Relaxed structures: Pm-3n W(111) on P6/mmm LaCu2(0001)

1 cell of W(111) on 3 of LaCu2(0001), with [1-10] along [1-100]; the film is strained by +4.2% and +4.2% in the plane and −3.6% along its normal. The learned potential PET-MAD placed the film on the substrate, for up to three pairs of terminations. DFT then relaxed up to 6 Å on each side of the interface, with the rest of the substrate held and the rest of the film rigid, and the same atoms of each slab alone.

The interface (Cu18La9W32), relaxed in r2SCAN+rVV10:
59
Lattice="0 7.4189 0 -6.425 -3.7095 0 0 0 34.56" pbc="T T F"
La -4.281 -0.006 6.92
La -6.423 3.703 6.92
La -2.14 3.703 6.92
Cu -6.423 -1.24 8.556
Cu -6.421 1.233 8.553
Cu -2.138 1.233 8.553
Cu -4.281 2.469 8.556
Cu -4.279 4.942 8.553
Cu -2.139 6.179 8.556
La -4.29 -0.006 10.512
La -2.148 3.703 10.512
La -0.007 7.413 10.512
Cu -4.293 2.473 12.295
Cu -4.32 -2.451 12.384
Cu -2.154 -1.236 12.379
Cu -2.118 1.247 12.387
Cu -0.016 4.913 12.386
Cu -0.011 2.475 12.72
La -4.194 0.131 14.283
La -6.382 3.564 14.286
La -2.317 3.746 14.285
Cu -0.015 2.481 15.531
Cu -2.157 -1.226 16.088
Cu -4.473 -2.509 16.363
Cu -6.314 1.118 16.365
Cu -2.113 1.422 16.363
Cu -4.301 2.484 16.875
W -3.968 -0.244 17.589
W -0.408 -0.149 17.594
W -2.108 4.135 17.591
W -0.021 2.485 18.055
W -5.883 1.583 18.912
W -2.728 1.565 18.913
W -4.294 4.304 18.912
W -2.161 -1.227 19.452
W -4.87 -0.327 20.26
W -0.028 0.676 20.261
W -1.585 3.399 20.264
W -4.303 2.484 20.941
W -3.738 -2.149 21.628
W -2.171 0.601 21.631
W -0.576 5.291 21.63
W -0.019 2.485 22.351
W -4.304 0.655 23.038
W -5.885 3.401 23.039
W -2.719 3.398 23.041
W -2.162 -1.224 23.743
W -1.573 1.567 24.449
W -0.036 4.293 24.448
W -4.872 -2.112 24.451
W -4.298 2.486 25.136
W -3.686 -0.272 25.88
W -2.22 4.393 25.882
W -0.572 7.041 25.882
W -0.03 2.491 26.514
W -5.763 1.411 27.005
W -2.643 1.747 27.01
W -4.508 4.304 26.996
W -2.157 -1.221 27.678

The strained slab of Pm-3n W(111) alone (W32), relaxed in r2SCAN+rVV10:
32
Lattice="0 7.4189 0 -6.425 -3.7095 0 0 0 23.04" pbc="T T F"
W -3.863 -0.647 6.544
W -0.814 -0.036 6.54
W -1.81 4.44 6.54
W -0.021 2.486 6.996
W -2.755 1.479 7.657
W -5.96 1.656 7.659
W -4.201 4.337 7.654
W -2.165 -1.221 8.417
W -6.409 -3.036 9.063
W -4.893 -0.277 9.065
W -1.613 3.365 9.068
W -4.305 2.489 9.698
W -3.777 -2.146 10.465
W -2.158 0.641 10.468
W -0.557 5.267 10.467
W -0.021 2.489 11.172
W -4.307 0.66 11.849
W -5.888 3.406 11.85
W -2.723 3.403 11.853
W -2.166 -1.219 12.554
W -4.875 -2.108 13.263
W -1.576 1.571 13.261
W -0.039 4.298 13.259
W -4.301 2.49 13.948
W -3.69 -0.268 14.691
W -2.223 4.397 14.694
W -0.575 7.045 14.694
W -0.033 2.495 15.326
W -5.767 1.415 15.817
W -2.646 1.752 15.821
W -4.512 4.309 15.807
W -2.16 -1.216 16.49

The interface (Cu18La9W32), relaxed in r2SCAN+rVV10:
59
Lattice="0 7.4189 0 -6.425 -3.7095 0 0 0 33.6" pbc="T T F"
La -4.281 -0.006 6.614
La -6.423 3.703 6.614
La -2.14 3.703 6.614
Cu -6.421 1.233 8.248
Cu -2.138 1.233 8.248
Cu -4.279 4.942 8.248
Cu -6.423 -1.24 8.25
Cu -4.281 2.469 8.25
Cu -2.139 6.179 8.25
La -4.29 -0.006 10.206
La -2.148 3.703 10.206
La -0.007 7.413 10.206
Cu -2.192 -1.229 12.021
Cu -2.177 1.284 12.049
Cu -6.408 1.272 12.065
Cu -4.296 2.464 12.093
Cu -6.416 -1.22 12.196
Cu -4.313 4.881 12.255
La -4.22 -0.081 14.094
La -0.374 0.084 14.061
La -1.915 3.938 14.068
Cu -4.332 2.806 14.466
Cu -6.4 -1.24 15.634
Cu -2.161 -1.244 16.138
Cu -4.458 -2.513 16.307
Cu -6.359 1.068 16.367
Cu -2.035 1.401 16.376
W -4.292 2.434 16.891
W -3.974 -0.238 17.599
W -2.144 4.08 17.614
W -0.359 7.202 17.613
W -0.014 2.443 18.111
W -5.908 1.543 18.979
W -2.712 1.496 18.978
W -4.273 4.297 18.963
W -2.153 6.152 19.514
W -4.86 -0.355 20.326
W -0.012 0.627 20.325
W -1.591 3.353 20.324
W -4.296 2.445 21.008
W -2.166 0.55 21.698
W -3.723 5.234 21.696
W -0.576 5.253 21.698
W -0.013 2.444 22.392
W -4.291 0.602 23.101
W -5.896 3.361 23.102
W -2.705 3.37 23.104
W -2.157 6.154 23.859
W -4.868 -2.135 24.511
W -1.552 1.516 24.507
W -0.044 4.241 24.507
W -4.295 2.444 25.127
W -3.682 -0.271 25.897
W -2.249 4.324 25.897
W -0.529 6.98 25.9
W -0.024 2.442 26.625
W -5.638 1.277 26.993
W -2.617 1.858 27
W -4.634 4.197 26.991

The strained slab of Pm-3n W(111) alone (W32), relaxed in r2SCAN+rVV10:
32
Lattice="0 7.4189 0 -6.425 -3.7095 0 0 0 23.04" pbc="T T F"
W -4.304 2.462 6.546
W -3.865 -0.519 7.265
W -0.652 -0.15 7.263
W -1.963 4.304 7.254
W -0.028 2.457 7.732
W -2.771 1.503 8.333
W -5.894 1.59 8.337
W -4.256 4.258 8.338
W -2.16 6.158 9.083
W -4.866 -0.326 9.81
W -0.001 0.622 9.811
W -1.61 3.345 9.807
W -4.304 2.448 10.497
W -2.171 0.585 11.2
W -3.755 5.23 11.198
W -0.564 5.247 11.2
W -0.021 2.451 11.883
W -4.3 0.608 12.591
W -5.904 3.368 12.592
W -2.713 3.377 12.594
W -2.165 6.161 13.349
W -4.876 -2.128 14.002
W -1.56 1.523 13.997
W -0.052 4.248 13.997
W -4.303 2.451 14.617
W -3.69 -0.265 15.387
W -2.257 4.331 15.387
W -0.537 6.987 15.39
W -0.032 2.449 16.116
W -5.646 1.284 16.483
W -2.626 1.865 16.491
W -4.642 4.204 16.481
